Relaxed structures: Cmc21 Ag2GeS3(100) on Cmce BaB2Se6(001)

3 cells of Ag2GeS3(100) on 3 of BaB2Se6(001), with [010] along [1-10]; the film is strained by +0.1% and −3.5% in the plane and +2.4% along its normal. The learned potential PET-MAD placed the film on the substrate, for up to three pairs of terminations. DFT then relaxed up to 6 Å on each side of the interface, with the rest of the substrate held and the rest of the film rigid, and the same atoms of each slab alone.

The interface (48 Ag, 24 B, 12 Ba, 24 Ge, 72 S and 72 Se atoms), relaxed in r2SCAN+rVV10:
252
Lattice="6.8294 0 0 0.6461 19.0756 0 0 0 56" pbc="T T F"
Se 4.136 3.942 6.585
Se 6.627 10.3 6.585
Se 2.29 16.659 6.585
Se 0.425 3.172 6.944
Se 2.917 9.531 6.944
Se 5.408 15.889 6.944
Se 3.715 0.757 6.95
Se 6.207 7.116 6.95
Se 1.869 13.474 6.95
B 3.567 2.515 7.953
B 5.671 3.95 7.952
B 6.059 8.874 7.953
B 1.333 10.308 7.952
B 1.722 15.233 7.953
B 3.825 16.667 7.952
Ba 6.807 0.021 8.319
Ba 2.469 6.38 8.319
Ba 4.961 12.739 8.319
Se 1.799 2.913 8.873
Se 5.94 5.74 8.877
Se 4.29 9.272 8.873
Se 1.602 12.099 8.877
Se 6.782 15.63 8.873
Se 4.094 18.457 8.877
Se 4.979 2.708 9.48
Se 0.642 9.066 9.48
Se 3.134 15.425 9.48
Se 2.931 5.715 11.711
Se 5.423 12.073 11.711
Se 1.085 18.432 11.711
Se 1.148 2.506 12.175
Se 6.569 6.204 12.175
Se 3.64 8.864 12.175
Se 2.232 12.562 12.175
Se 6.132 15.223 12.175
Se 4.723 18.921 12.175
B 1.059 0.723 13.149
Ba 4.661 3.179 13.149
B 1.433 5.636 13.149
B 3.551 7.081 13.149
Ba 0.323 9.538 13.149
B 3.925 11.995 13.149
B 6.043 13.44 13.149
Ba 2.815 15.896 13.149
B 6.416 18.353 13.149
Se 2.752 0.155 14.124
Se 1.344 3.853 14.124
Se 5.244 6.513 14.124
Se 3.836 10.211 14.124
Se 0.906 12.872 14.124
Se 6.327 16.57 14.124
Se 6.39 0.644 14.588
Se 2.053 7.002 14.588
Se 4.544 13.361 14.588
Se 4.221 3.823 16.86
Se 6.713 10.182 16.86
Se 2.376 16.54 16.86
Se 3.512 0.673 17.325
Se 0.583 3.334 17.325
Se 6.004 7.032 17.325
Se 3.075 9.693 17.325
Se 1.667 13.39 17.325
Se 5.567 16.051 17.325
Ba 0 0 18.299
B 3.602 2.457 18.299
B 5.72 3.902 18.299
Ba 2.492 6.359 18.299
B 6.093 8.815 18.299
B 1.382 10.26 18.299
Ba 4.984 12.717 18.299
B 1.756 15.174 18.299
B 3.874 16.619 18.299
Se 1.909 3.025 19.273
Se 5.809 5.685 19.273
Se 4.4 9.383 19.273
Se 1.471 12.044 19.273
Se 6.892 15.742 19.273
Se 3.963 18.402 19.273
Se 5.1 2.535 19.737
Se 0.762 8.894 19.737
Se 3.254 15.252 19.737
Se 5.338 12.151 21.937
Se 1.122 18.499 21.925
Se 2.907 5.735 21.982
Se 1.344 2.533 22.547
Se 3.854 8.858 22.475
Se 2.111 12.409 22.525
Se 6.264 15.218 22.543
Se 4.755 18.8 22.488
Se 6.549 6.008 22.574
Ba 4.719 3.126 23.228
Ba 7.15 9.523 23.168
Ba 2.851 15.879 23.167
B 1.125 0.714 23.433
B 3.584 7.077 23.42
B 3.883 11.979 23.422
B 6.504 18.351 23.424
B 1.482 5.603 23.51
B 6.01 13.42 23.456
Se 2.762 0.004 24.43
Se 3.998 10.205 24.432
Se 1.569 3.83 24.54
Se 5.173 6.355 24.491
Se 0.777 12.685 24.482
Se 6.564 16.603 24.463
Se 6.432 0.673 24.815
Se 2.04 7.148 24.764
Se 4.447 13.389 24.8
S 2.733 17.81 27.43
S 2.265 5.242 27.488
S 5.576 8.548 27.488
S 2.603 11.63 27.474
S 5.16 2.251 27.608
S 5.789 14.862 27.588
Ag 3.46 7.372 27.678
Ag 3.201 0.857 27.758
Ag 4.896 10.881 27.982
Ag 5.078 17.202 27.976
Ag 4.571 4.607 28.09
Ag 3.623 13.792 28.081
S 1.442 2.381 29.352
Ge 1.506 4.7 29.443
Ge 6.429 7.979 29.414
S 1.745 8.734 29.363
Ge 1.786 11.053 29.402
Ge 1.965 17.427 29.435
Ge 6.139 1.631 29.453
S 6.278 5.652 29.535
S 6.55 11.989 29.496
Ge 6.651 14.321 29.495
S 6.721 18.369 29.452
S 1.94 15.112 29.561
Ag 2.845 1.442 31.258
S 2.488 5.317 31.288
Ag 3.131 7.758 31.305
S 5.496 8.519 31.311
S 2.743 11.602 31.284
S 2.948 18.058 31.274
S 5.229 2.145 31.363
Ag 4.864 4.628 31.406
Ag 5.151 11.004 31.365
Ag 3.398 13.997 31.389
S 5.69 14.894 31.365
Ag 5.34 17.383 31.354
Ag 6.295 1.357 33.551
S 1.839 2.105 33.551
Ag 1.583 4.612 33.565
S 6.014 5.265 33.569
Ag 6.51 7.715 33.551
S 2.055 8.464 33.551
Ag 1.799 10.971 33.565
S 6.23 11.624 33.569
Ag 6.726 14.074 33.551
S 2.27 14.822 33.551
Ag 2.014 17.329 33.565
S 6.445 17.982 33.569
Ge 2.771 1.579 35.441
S 4.904 2.395 35.44
Ge 5.055 4.71 35.44
S 2.966 5.604 35.439
Ge 2.986 7.938 35.441
S 5.12 8.754 35.44
Ge 5.27 11.069 35.44
S 3.182 11.963 35.439
Ge 3.201 14.296 35.441
S 5.335 15.112 35.44
Ge 5.486 17.427 35.44
S 3.397 18.322 35.439
Ag 6.297 1.348 37.325
S 1.833 2.113 37.325
Ag 1.587 4.62 37.316
S 6.015 5.257 37.313
Ag 6.512 7.707 37.325
S 2.049 8.471 37.325
Ag 1.803 10.978 37.316
S 6.23 11.615 37.313
Ag 6.727 14.066 37.325
S 2.264 14.83 37.325
Ag 2.018 17.337 37.316
S 6.445 17.974 37.313
Ag 2.88 1.357 39.547
S 5.254 2.105 39.547
Ag 3.096 7.715 39.547
S 5.469 8.464 39.547
Ag 3.311 14.074 39.547
S 5.685 14.822 39.547
Ag 4.998 4.612 39.561
S 2.6 5.265 39.565
Ag 5.213 10.971 39.561
S 2.815 11.624 39.565
Ag 5.429 17.329 39.561
S 3.03 17.982 39.565
Ge 6.185 1.579 41.436
S 1.49 2.395 41.436
Ge 1.64 4.71 41.436
S 6.381 5.604 41.435
Ge 6.401 7.938 41.436
S 1.705 8.754 41.436
Ge 1.855 11.069 41.436
S 6.596 11.963 41.435
Ge 6.616 14.296 41.436
S 1.92 15.112 41.436
Ge 2.071 17.427 41.436
S 6.812 18.322 41.435
Ag 2.882 1.348 43.32
S 5.248 2.113 43.32
Ag 5.002 4.62 43.312
S 2.6 5.257 43.308
Ag 3.097 7.707 43.32
S 5.463 8.471 43.32
Ag 5.218 10.978 43.312
S 2.815 11.615 43.308
Ag 3.313 14.066 43.32
S 5.679 14.83 43.32
Ag 5.433 17.337 43.312
S 3.031 17.974 43.308
Ag 6.346 1.385 45.549
S 1.85 2.182 45.518
Ag 1.471 4.657 45.511
Ag 6.561 7.743 45.549
S 2.065 8.54 45.518
Ag 1.687 11.015 45.511
Ag 6.777 14.102 45.549
S 2.28 14.899 45.518
Ag 1.902 17.374 45.511
S 5.922 5.331 45.591
S 6.138 11.689 45.591
S 6.353 18.048 45.591
S 2.905 5.678 47.35
S 3.121 12.036 47.35
S 3.336 18.395 47.35
Ge 2.759 1.641 47.424
S 4.885 2.434 47.399
Ge 2.975 8 47.424
S 5.1 8.793 47.399
Ge 3.19 14.358 47.424
S 5.315 15.151 47.399
Ge 4.971 4.748 47.467
Ge 5.186 11.106 47.467
Ge 5.401 17.465 47.467
Ag 1.192 4.514 48.743
Ag 1.408 10.873 48.743
Ag 1.623 17.231 48.743
Ag 6.59 1.043 48.865
Ag 6.806 7.402 48.865
Ag 7.021 13.76 48.865
S 1.86 2.19 49.319
S 2.075 8.548 49.319
S 2.291 14.907 49.319
S 5.771 5.26 49.418
S 5.986 11.618 49.418
S 6.201 17.977 49.418

The strained slab of Cmc21 Ag2GeS3(100) alone (48 Ag, 24 Ge and 72 S atoms), relaxed in r2SCAN+rVV10:
144
Lattice="6.8294 0 0 0.6461 19.0756 0 0 0 35.84" pbc="T T F"
S 2.363 5.197 6.935
S 2.582 11.56 6.936
S 2.795 17.915 6.937
S 5.279 2.132 7.031
S 5.494 8.492 7.03
S 5.709 14.849 7.03
Ag 3.193 0.968 7.532
Ag 3.411 7.324 7.527
Ag 3.62 13.691 7.535
Ag 4.619 4.447 7.625
Ag 4.835 10.806 7.625
Ag 5.051 17.164 7.627
Ge 6.181 1.597 8.928
S 1.478 2.385 8.942
Ge 1.554 4.703 8.887
Ge 6.398 7.955 8.926
S 1.694 8.743 8.938
Ge 1.77 11.061 8.885
Ge 6.612 14.314 8.927
S 1.907 15.102 8.946
Ge 1.985 17.421 8.889
S 6.32 5.624 8.998
S 6.537 11.982 8.999
S 6.752 18.341 9
Ag 2.908 1.34 10.807
S 5.253 2.127 10.829
S 2.523 5.272 10.76
Ag 3.123 7.7 10.805
S 5.47 8.483 10.827
S 2.74 11.625 10.76
Ag 3.338 14.052 10.809
S 5.682 14.841 10.828
S 2.956 17.988 10.761
Ag 4.91 4.609 10.86
Ag 5.128 10.965 10.86
Ag 5.342 17.323 10.86
Ag 6.296 1.317 13.034
S 1.84 2.066 13.034
Ag 1.584 4.573 13.049
Ag 6.511 7.676 13.034
S 2.055 8.425 13.034
Ag 1.799 10.932 13.049
Ag 6.726 14.034 13.034
S 2.271 14.783 13.034
Ag 2.015 17.29 13.049
S 6.015 5.226 13.052
S 6.23 11.584 13.052
S 6.446 17.943 13.052
Ge 2.771 1.54 14.924
S 4.905 2.356 14.923
Ge 5.056 4.671 14.923
S 2.967 5.565 14.922
Ge 2.987 7.899 14.924
S 5.12 8.714 14.923
Ge 5.271 11.029 14.923
S 3.183 11.924 14.922
Ge 3.202 14.257 14.924
S 5.336 15.073 14.923
Ge 5.486 17.388 14.923
S 3.398 18.282 14.922
Ag 6.298 1.309 16.808
S 1.834 2.073 16.808
Ag 1.588 4.58 16.799
S 6.016 5.218 16.796
Ag 6.513 7.668 16.808
S 2.05 8.432 16.808
Ag 1.804 10.939 16.799
S 6.231 11.576 16.796
Ag 6.728 14.026 16.808
S 2.265 14.79 16.808
Ag 2.019 17.297 16.799
S 6.446 17.935 16.796
Ag 2.881 1.317 19.03
S 5.255 2.066 19.03
Ag 4.999 4.573 19.044
S 2.6 5.226 19.048
Ag 3.097 7.676 19.03
S 5.47 8.425 19.03
Ag 5.214 10.932 19.044
S 2.816 11.584 19.048
Ag 3.312 14.034 19.03
S 5.686 14.783 19.03
Ag 5.429 17.29 19.044
S 3.031 17.943 19.048
Ge 6.186 1.54 20.919
S 1.49 2.356 20.919
Ge 1.641 4.671 20.919
S 6.382 5.565 20.918
Ge 6.401 7.899 20.919
S 1.706 8.714 20.919
Ge 1.856 11.029 20.919
S 6.597 11.924 20.918
Ge 6.617 14.257 20.919
S 1.921 15.073 20.919
Ge 2.072 17.388 20.919
S 6.812 18.282 20.918
Ag 2.883 1.309 22.804
S 5.249 2.073 22.803
Ag 5.003 4.58 22.795
S 2.601 5.218 22.792
Ag 3.098 7.668 22.804
S 5.464 8.432 22.803
Ag 5.218 10.939 22.795
S 2.816 11.576 22.792
Ag 3.313 14.026 22.804
S 5.68 14.79 22.803
Ag 5.434 17.297 22.795
S 3.032 17.935 22.792
Ag 6.347 1.345 25.032
S 1.85 2.142 25.001
Ag 1.472 4.617 24.995
Ag 6.562 7.704 25.032
S 2.066 8.501 25.001
Ag 1.687 10.976 24.995
Ag 6.778 14.062 25.032
S 2.281 14.859 25.001
Ag 1.903 17.334 24.995
S 5.923 5.292 25.074
S 6.139 11.65 25.074
S 6.354 18.009 25.074
S 2.906 5.638 26.833
S 3.121 11.997 26.833
S 3.337 18.355 26.833
Ge 2.76 1.602 26.907
S 4.885 2.395 26.882
Ge 2.976 7.96 26.907
S 5.101 8.753 26.882
Ge 3.191 14.319 26.907
S 5.316 15.112 26.882
Ge 4.971 4.708 26.95
Ge 5.187 11.067 26.95
Ge 5.402 17.425 26.95
Ag 1.193 4.475 28.226
Ag 1.409 10.833 28.226
Ag 1.624 17.192 28.226
Ag 6.591 1.004 28.348
Ag 6.806 7.362 28.348
Ag 7.022 13.721 28.348
S 1.861 2.15 28.802
S 2.076 8.509 28.802
S 2.292 14.867 28.802
S 5.771 5.22 28.901
S 5.987 11.579 28.901
S 6.202 17.937 28.901
